Relaxed crystal structures

Ti3Cu2Ge3 (P63/mcm), relaxed in r2SCAN:
{"group": "P6_3/mcm", "cell": {"a": 7.363, "c": 5.14}, "sites": [["Cu", "4d", "1/3", "2/3", 0], ["Ti", "6g", 0.2508, 0, 0.25], ["Ge", "6g", 0.6064, 0, 0.25]]}

Ti3Mo2Ga3 (P63/mcm), relaxed in r2SCAN:
{"group": "P6_3/mcm", "cell": {"a": 7.569, "c": 5.163}, "sites": [["Mo", "4d", "1/3", "2/3", 0], ["Ti", "6g", 0.252, 0, 0.25], ["Ga", "6g", 0.6079, 0, 0.25]]}

Ti3Ta2Al3 (P63/mcm), relaxed in r2SCAN:
{"group": "P6_3/mcm", "cell": {"a": 7.752, "c": 5.327}, "sites": [["Ta", "4d", "1/3", "2/3", 0], ["Ti", "6g", 0.2444, 0, 0.25], ["Al", "6g", 0.6073, 0, 0.25]]}

Ti3V2Ga3 (P63/mcm), relaxed in r2SCAN:
{"group": "P6_3/mcm", "cell": {"a": 7.498, "c": 5.086}, "sites": [["V", "4d", "1/3", "2/3", 0], ["Ti", "6g", 0.2409, 0, 0.25], ["Ga", "6g", 0.6017, 0, 0.25]]}
